Relaxed point defects in MgV3O7 (Pnma)

Each is one defect in a periodic cell, named by the atoms that it adds and removes. Nearby atoms may have rearranged, and its site needn't be the most stable one. Unless it was free, the lattice is the bulk crystal's, which may come from another functional.

One V vacancy (Mg8O56V23, net moment 3 μB), relaxed in r2SCAN+U:
87
Lattice="0 0 10.4813 -9.9849 0 -5.2407 0 -10.0622 15.722" pbc="T T T"
O -9.658 -0.9 -1.28
V -8.133 -0.342 -1.292
O -4.733 -0.878 -1.021
V -3.225 -0.277 -1.006
O -7.273 -1.478 -0.229
O -9.497 -2.49 1.117
V -7.88 -2.514 1.246
O -4.482 -2.566 1.823
O -7.151 -3.903 2.585
O -7.225 -1.349 2.634
O -2.203 -1.197 2.911
Mg -5.788 -2.541 3.555
V -8.088 -0.293 3.771
O -9.593 -0.895 3.908
V -8.108 -4.837 3.987
O -9.594 -4.192 4.049
O -4.698 -4.124 4.2
O -4.729 -0.939 4.192
V -3.25 -0.269 4.24
Mg -0.863 -2.517 4.552
O -7.231 -1.236 5.254
O -7.175 -3.858 5.361
O -2.167 -3.819 5.629
O -2.205 -1.233 5.603
O -9.554 -2.492 6.331
V -7.935 -2.518 6.5
V -6.748 -5.193 6.696
O -5.175 -5.526 6.857
V -2.888 -2.52 6.943
O -4.504 -2.51 7.097
O -7.144 -1.256 7.764
O -7.845 -6.235 7.929
O -7.243 -3.775 7.919
O -2.154 -1.205 8.148
O -2.138 -3.831 8.166
O -2.885 -6.218 8.259
Mg -5.836 -2.472 8.869
V -7.125 -7.623 9.14
V -8.225 -4.816 9.237
O -9.707 -4.158 9.287
V -3.201 -4.736 9.52
O -4.672 -4.037 9.521
Mg -0.817 -2.513 9.759
O -7.719 -8.983 10.325
O -7.767 -6.313 10.459
O -2.868 -6.234 10.745
O -7.228 -3.982 10.659
O -2.183 -1.248 10.84
O -2.12 -3.844 10.876
O -5.347 -9.181 11.839
O -5.471 -5.982 11.907
V -6.994 -5.442 11.855
O -0.349 -6.045 11.981
V -1.823 -5.35 12.11
V -2.862 -2.545 12.171
Mg -4.294 -7.597 12.469
Mg -9.362 -7.646 12.82
O -7.973 -9.098 13.07
O -7.922 -6.244 13.145
O -2.921 -8.878 13.432
O -2.145 -3.868 13.391
O -2.947 -6.243 13.45
O -5.514 -7.688 14.159
O -0.637 -7.53 14.635
V -2.225 -7.566 14.742
V -3.208 -4.775 14.739
V -6.587 -7.831 15.394
O -7.976 -8.967 15.552
O -7.569 -6.317 15.768
O -2.94 -8.909 15.982
O -2.902 -6.23 16.017
O -5.715 -8.171 16.729
Mg -9.066 -7.648 17.215
V -1.918 -9.808 17.327
O -0.457 -9.119 17.259
O -0.382 -6.005 17.315
V -1.845 -5.303 17.354
Mg -4.224 -7.364 17.715
O -8.029 -8.847 18.479
O -2.973 -8.835 18.682
O -5.501 -7.588 19.432
O -0.559 -7.571 19.792
V -2.19 -7.561 19.973
O -2.865 -8.876 21.199
V -6.844 -9.837 22.247
O -0.398 -9.147 22.435
V -1.869 -9.808 22.566
